Relaxed structures: Fm-3m Al(100) on R-3m Ba3Nb2O8(01-12)

12 cells of Al(100) on 2 of Ba3Nb2O8(01-12), with [010] along [01-1-1]; the film is strained by +0.7% and −0.5% in the plane and +0.0% along its normal. The learned potential PET-MAD placed the film on the substrate, for up to three pairs of terminations. DFT then relaxed up to 6 Å on each side of the interface, with the rest of the substrate held and the rest of the film rigid, and the same atoms of each slab alone.

The interface (Al72Ba24Nb16O64), relaxed in r2SCAN+rVV10:
176
Lattice="0 7.9162 0 -12.0121 0 0 0 0 44.8" pbc="T T F"
O -6.554 5.894 6.912
O -0.548 5.894 6.912
Ba -8.877 4.947 7.489
Ba -2.871 4.947 7.489
O -6.55 0.85 7.88
O -0.544 0.85 7.88
Nb -6.055 7.051 8.246
Nb -0.049 7.051 8.246
O -10.221 6.821 8.714
O -4.215 6.821 8.714
O -10.353 3.398 9.078
O -4.347 3.398 9.078
O -7.542 3.591 9.21
O -1.536 3.591 9.21
Ba -8.752 1.135 9.356
Ba -2.746 1.135 9.356
O -7.221 6.671 9.657
O -1.215 6.671 9.657
Nb -11.928 3.256 10.062
Nb -5.923 3.256 10.062
O -6.07 1.651 10.959
O -0.064 1.651 10.959
Ba -8.991 5.156 11.104
Ba -2.985 5.156 11.104
O -11.775 4.549 11.377
O -5.769 4.549 11.377
O -9.079 7.822 11.713
O -3.073 7.822 11.713
Ba -6.01 7.215 12.069
Ba -0.004 7.215 12.069
O -8.968 2.883 12.269
O -2.962 2.883 12.269
Nb -9.009 1.216 13.034
Nb -3.003 1.216 13.034
O -10.517 5.683 13.747
O -7.501 5.683 13.747
O -4.511 5.683 13.747
O -1.495 5.683 13.747
Ba -6.006 3.359 13.919
Ba 0 3.359 13.919
O -10.517 1.036 14.091
O -7.501 1.036 14.091
O -4.511 1.036 14.091
O -1.495 1.036 14.091
Nb -9.009 5.503 14.803
Nb -3.003 5.503 14.803
O -9.009 3.849 15.609
O -3.003 3.849 15.609
Ba -6.006 7.45 15.783
Ba 0 7.45 15.783
O -9.009 6.827 16.095
O -3.003 6.827 16.095
O -6.006 2.17 16.419
O 0 2.17 16.419
Ba -9.009 1.547 16.73
Ba -3.003 1.547 16.73
O -6.006 5.148 16.904
O 0 5.148 16.904
Nb -6.006 3.494 17.71
Nb 0 3.494 17.71
O -10.504 0.045 18.422
O -7.514 0.045 18.422
O -4.498 0.045 18.422
O -1.508 0.045 18.422
Ba -9.009 5.638 18.595
Ba -3.003 5.638 18.595
O -10.504 3.314 18.767
O -7.514 3.314 18.767
O -4.498 3.314 18.767
O -1.508 3.314 18.767
Nb -6.006 7.781 19.479
Nb 0 7.781 19.479
O -5.889 6.084 20.152
O -0.076 6.123 20.254
Ba -9.014 1.75 20.404
Ba -3.009 1.796 20.512
O -0.055 1.176 20.801
O -6 1.128 20.856
O -2.906 4.434 21.107
O -9.086 7.175 21.052
O -8.886 4.371 21.168
Ba -11.936 3.847 21.369
Ba -6.048 3.863 21.381
O -2.817 7.423 21.785
Nb -8.949 5.834 22.323
Nb -2.914 5.703 22.456
O -10.36 2.225 23
Ba -12.005 7.746 23.119
O -4.298 2.288 23.154
O -10.57 5.469 23.184
O -7.286 5.591 23.152
O -4.524 5.542 23.34
Ba -5.841 7.855 23.327
O -1.359 5.43 23.418
O -7.372 2.28 23.485
O -1.387 2.151 23.629
O -8.973 7.748 23.812
Nb -9 1.631 24.089
Nb -3.031 2.075 24.46
Ba -11.763 3.953 24.908
Ba -6.015 4.137 24.907
O -3.466 0.391 25.199
O -3.348 3.554 25.581
O -9.521 2.277 25.788
Al -3.405 0.03 27.016
Al -3.324 3.864 27.4
Al -9.431 2.009 27.571
Al -11.391 7.792 27.741
Al -7.386 7.834 27.73
Al -5.462 1.925 27.82
Al -1.306 1.877 27.788
Al -9.397 5.844 27.751
Al -5.271 5.949 27.82
Al -1.486 5.943 27.78
Al -7.367 3.972 27.978
Al -11.45 3.973 28.091
Al -3.385 1.926 29.654
Al -9.39 7.894 29.728
Al -11.386 1.896 29.809
Al -7.409 1.915 29.796
Al -5.34 3.926 29.797
Al -1.455 3.917 29.816
Al -7.379 5.938 29.832
Al -3.381 5.908 29.785
Al -5.358 7.881 29.766
Al -1.421 7.873 29.763
Al -9.383 3.913 29.853
Al -11.408 5.948 29.869
Al -9.393 1.934 31.829
Al -5.396 1.946 31.82
Al -1.383 1.945 31.826
Al -11.414 3.918 31.838
Al -7.37 3.921 31.834
Al -3.395 3.916 31.802
Al -9.389 5.916 31.83
Al -5.39 5.905 31.842
Al -1.386 5.902 31.849
Al -11.406 7.891 31.836
Al -7.379 7.888 31.828
Al -3.388 7.889 31.785
Al -11.395 1.945 33.832
Al -7.391 1.945 33.832
Al -3.387 1.945 33.832
Al -9.393 3.924 33.832
Al -5.389 3.924 33.832
Al -1.385 3.924 33.832
Al -11.395 5.903 33.832
Al -7.391 5.903 33.832
Al -3.387 5.903 33.832
Al -9.393 7.883 33.832
Al -5.389 7.883 33.832
Al -1.385 7.883 33.832
Al -9.393 1.945 35.843
Al -5.389 1.945 35.843
Al -1.385 1.945 35.843
Al -11.395 3.924 35.843
Al -7.391 3.924 35.843
Al -3.387 3.924 35.843
Al -9.393 5.903 35.843
Al -5.389 5.903 35.843
Al -1.385 5.903 35.843
Al -11.395 7.882 35.843
Al -7.391 7.882 35.843
Al -3.387 7.882 35.843
Al -11.394 1.943 37.872
Al -7.39 1.943 37.872
Al -3.386 1.943 37.872
Al -9.392 3.922 37.872
Al -5.388 3.922 37.872
Al -1.383 3.922 37.872
Al -11.394 5.901 37.872
Al -7.39 5.901 37.872
Al -3.386 5.901 37.872
Al -9.392 7.88 37.872
Al -5.388 7.88 37.872
Al -1.383 7.88 37.872

The strained slab of Fm-3m Al(100) alone (Al72), relaxed in r2SCAN+rVV10:
72
Lattice="0 7.9162 0 -12.0121 0 0 0 0 24" pbc="T T F"
Al -9.391 1.944 6.952
Al -5.387 1.944 6.952
Al -1.385 1.943 6.954
Al -11.394 3.922 6.951
Al -7.39 3.922 6.953
Al -3.386 3.922 6.954
Al -9.392 5.903 6.951
Al -5.388 5.902 6.952
Al -1.383 5.903 6.95
Al -11.394 7.881 6.953
Al -7.39 7.882 6.952
Al -3.386 7.882 6.954
Al -11.395 1.944 8.979
Al -7.392 1.944 8.979
Al -3.388 1.944 8.978
Al -9.393 3.923 8.979
Al -5.389 3.923 8.979
Al -1.385 3.923 8.978
Al -11.395 5.903 8.979
Al -7.391 5.902 8.98
Al -3.388 5.902 8.979
Al -9.393 7.881 8.978
Al -5.39 7.882 8.979
Al -1.386 7.882 8.978
Al -9.394 1.944 10.989
Al -5.391 1.943 10.988
Al -1.386 1.943 10.989
Al -11.396 3.923 10.988
Al -7.393 3.923 10.989
Al -3.388 3.922 10.988
Al -9.393 5.902 10.989
Al -5.391 5.902 10.989
Al -1.385 5.903 10.988
Al -11.396 7.881 10.989
Al -7.392 7.881 10.989
Al -3.389 7.881 10.988
Al -11.397 1.944 13.01
Al -7.393 1.944 13.01
Al -3.389 1.944 13.01
Al -9.395 3.923 13.01
Al -5.391 3.923 13.01
Al -1.387 3.923 13.01
Al -11.397 5.902 13.01
Al -7.393 5.902 13.01
Al -3.389 5.902 13.01
Al -9.395 7.881 13.01
Al -5.391 7.881 13.01
Al -1.387 7.881 13.01
Al -9.395 1.943 15.021
Al -5.391 1.943 15.021
Al -1.387 1.943 15.021
Al -11.397 3.922 15.021
Al -7.393 3.922 15.021
Al -3.389 3.922 15.021
Al -9.395 5.901 15.021
Al -5.391 5.901 15.021
Al -1.387 5.901 15.021
Al -11.397 7.88 15.021
Al -7.393 7.88 15.021
Al -3.389 7.88 15.021
Al -11.396 1.942 17.05
Al -7.392 1.942 17.05
Al -3.388 1.942 17.05
Al -9.394 3.921 17.05
Al -5.39 3.921 17.05
Al -1.385 3.921 17.05
Al -11.396 5.9 17.05
Al -7.392 5.9 17.05
Al -3.388 5.9 17.05
Al -9.394 7.879 17.05
Al -5.39 7.879 17.05
Al -1.385 7.879 17.05
